Relaxed structures from a DFT study of CH3NHCH2 adsorbed on Ir(111)

They can include metastable forms and reference structures, such as a clean host or a free molecule. Learned potentials proposed many of the starting structures, and made any amorphous part.

A slab (C2H6Ir96N), relaxed in rev-vdW-DF2 with the first 64 atoms held:
105
Lattice="10.9144 0 0 -5.4572 9.4522 0 0 0 27.5" pbc="T T F"
Ir 1.364 0.788 6
Ir 4.093 0.788 6
Ir 6.822 0.788 6
Ir 9.55 0.788 6
Ir 0 3.151 6
Ir 2.729 3.151 6
Ir 5.457 3.151 6
Ir 8.186 3.151 6
Ir -1.364 5.514 6
Ir 1.364 5.514 6
Ir 4.093 5.514 6
Ir 6.822 5.514 6
Ir -2.729 7.877 6
Ir 0 7.877 6
Ir 2.729 7.877 6
Ir 5.457 7.877 6
Ir 0 0 8.228
Ir 2.729 0 8.228
Ir 5.457 0 8.228
Ir 8.186 0 8.228
Ir -1.364 2.363 8.228
Ir 1.364 2.363 8.228
Ir 4.093 2.363 8.228
Ir 6.822 2.363 8.228
Ir -2.729 4.726 8.228
Ir 0 4.726 8.228
Ir 2.729 4.726 8.228
Ir 5.457 4.726 8.228
Ir -4.093 7.089 8.228
Ir -1.364 7.089 8.228
Ir 1.364 7.089 8.228
Ir 4.093 7.089 8.228
Ir 0 1.575 10.456
Ir 2.729 1.575 10.456
Ir 5.457 1.575 10.456
Ir 8.186 1.575 10.456
Ir -1.364 3.938 10.456
Ir 1.364 3.938 10.456
Ir 4.093 3.938 10.456
Ir 6.822 3.938 10.456
Ir -2.729 6.301 10.456
Ir 0 6.301 10.456
Ir 2.729 6.301 10.456
Ir 5.457 6.301 10.456
Ir -4.093 8.665 10.456
Ir -1.364 8.665 10.456
Ir 1.364 8.665 10.456
Ir 4.093 8.665 10.456
Ir 1.364 0.788 12.684
Ir 4.093 0.788 12.684
Ir 6.822 0.788 12.684
Ir 9.55 0.788 12.684
Ir 0 3.151 12.684
Ir 2.729 3.151 12.684
Ir 5.457 3.151 12.684
Ir 8.186 3.151 12.684
Ir -1.364 5.514 12.684
Ir 1.364 5.514 12.684
Ir 4.093 5.514 12.684
Ir 6.822 5.514 12.684
Ir -2.729 7.877 12.684
Ir 0 7.877 12.684
Ir 2.729 7.877 12.684
Ir 5.457 7.877 12.684
Ir 0.006 0.013 14.913
Ir 2.728 0.002 14.9
Ir -1.357 2.358 14.913
Ir 1.35 2.354 14.915
Ir 4.091 2.361 14.902
Ir 6.827 2.364 14.897
Ir -2.705 4.712 14.938
Ir -0.002 4.713 14.916
Ir 2.732 4.722 14.89
Ir 5.467 4.728 14.898
Ir -4.086 7.091 14.908
Ir -1.359 7.082 14.9
Ir 1.369 7.084 14.897
Ir 4.104 7.095 14.898
Ir 0.002 9.45 14.899
Ir 2.739 9.45 14.894
Ir 8.153 1.547 17.063
Ir 2.749 1.57 17.085
Ir 5.46 1.57 17.081
Ir 4.109 3.938 17.08
Ir 6.813 3.933 17.08
Ir 1.421 3.955 17.059
Ir -2.721 6.315 17.086
Ir 0.018 6.313 17.081
Ir 2.747 6.302 17.082
Ir 5.468 6.301 17.083
Ir -4.08 8.664 17.086
Ir -1.354 8.66 17.084
Ir 1.373 8.653 17.082
Ir 4.1 8.659 17.076
Ir 0.005 1.584 17.211
Ir -1.359 3.931 17.167
C -0.348 2.131 19.213
N -0.973 3.492 19.23
H -0.247 4.183 19.459
H 9.863 1.422 19.667
H 0.597 2.148 19.775
H 8.013 2.953 19.892
H -2.476 4.671 20.131
C -2.098 3.642 20.183
H -1.754 3.41 21.204

A slab (C2H6Ir96N), relaxed in rev-vdW-DF2 with the first 64 atoms held:
105
Lattice="10.9144 0 0 -5.4572 9.4522 0 0 0 27.5" pbc="T T F"
Ir 1.364 0.788 6
Ir 4.093 0.788 6
Ir 6.822 0.788 6
Ir 9.55 0.788 6
Ir 0 3.151 6
Ir 2.729 3.151 6
Ir 5.457 3.151 6
Ir 8.186 3.151 6
Ir -1.364 5.514 6
Ir 1.364 5.514 6
Ir 4.093 5.514 6
Ir 6.822 5.514 6
Ir -2.729 7.877 6
Ir 0 7.877 6
Ir 2.729 7.877 6
Ir 5.457 7.877 6
Ir 0 0 8.228
Ir 2.729 0 8.228
Ir 5.457 0 8.228
Ir 8.186 0 8.228
Ir -1.364 2.363 8.228
Ir 1.364 2.363 8.228
Ir 4.093 2.363 8.228
Ir 6.822 2.363 8.228
Ir -2.729 4.726 8.228
Ir 0 4.726 8.228
Ir 2.729 4.726 8.228
Ir 5.457 4.726 8.228
Ir -4.093 7.089 8.228
Ir -1.364 7.089 8.228
Ir 1.364 7.089 8.228
Ir 4.093 7.089 8.228
Ir 0 1.575 10.456
Ir 2.729 1.575 10.456
Ir 5.457 1.575 10.456
Ir 8.186 1.575 10.456
Ir -1.364 3.938 10.456
Ir 1.364 3.938 10.456
Ir 4.093 3.938 10.456
Ir 6.822 3.938 10.456
Ir -2.729 6.301 10.456
Ir 0 6.301 10.456
Ir 2.729 6.301 10.456
Ir 5.457 6.301 10.456
Ir -4.093 8.665 10.456
Ir -1.364 8.665 10.456
Ir 1.364 8.665 10.456
Ir 4.093 8.665 10.456
Ir 1.364 0.788 12.684
Ir 4.093 0.788 12.684
Ir 6.822 0.788 12.684
Ir 9.55 0.788 12.684
Ir 0 3.151 12.684
Ir 2.729 3.151 12.684
Ir 5.457 3.151 12.684
Ir 8.186 3.151 12.684
Ir -1.364 5.514 12.684
Ir 1.364 5.514 12.684
Ir 4.093 5.514 12.684
Ir 6.822 5.514 12.684
Ir -2.729 7.877 12.684
Ir 0 7.877 12.684
Ir 2.729 7.877 12.684
Ir 5.457 7.877 12.684
Ir 2.741 0.001 14.893
Ir 5.467 0.017 14.936
Ir 8.182 0.002 14.896
Ir 4.12 2.348 14.944
Ir 6.812 2.349 14.922
Ir -1.364 2.362 14.892
Ir 1.37 2.362 14.9
Ir 0.003 4.724 14.895
Ir 2.731 4.722 14.898
Ir 5.46 4.715 14.896
Ir 8.189 4.718 14.893
Ir -4.09 7.088 14.898
Ir -1.357 7.091 14.898
Ir 1.366 7.087 14.897
Ir 4.096 7.087 14.898
Ir -5.454 9.448 14.897
Ir 0.005 1.567 17.081
Ir 2.69 1.574 17.069
Ir 8.228 1.556 17.071
Ir -1.354 3.931 17.079
Ir 1.366 3.936 17.083
Ir 4.091 3.964 17.083
Ir 6.836 3.958 17.061
Ir -2.719 6.291 17.084
Ir 0.011 6.291 17.081
Ir 2.741 6.295 17.083
Ir 5.468 6.297 17.081
Ir -1.375 8.62 17.062
Ir 1.404 8.633 17.081
Ir -4.088 8.654 17.082
Ir 4.105 8.656 17.087
Ir 5.456 1.576 17.387
C 4.742 1.03 19.308
N 5.958 1.734 19.456
H 6.791 1.147 19.589
H -0.679 9.417 19.559
H 3.865 1.564 19.682
H 5.123 3.602 19.933
H 6.909 3.559 19.89
C 6.008 3.007 20.191
H 6.03 2.797 21.272
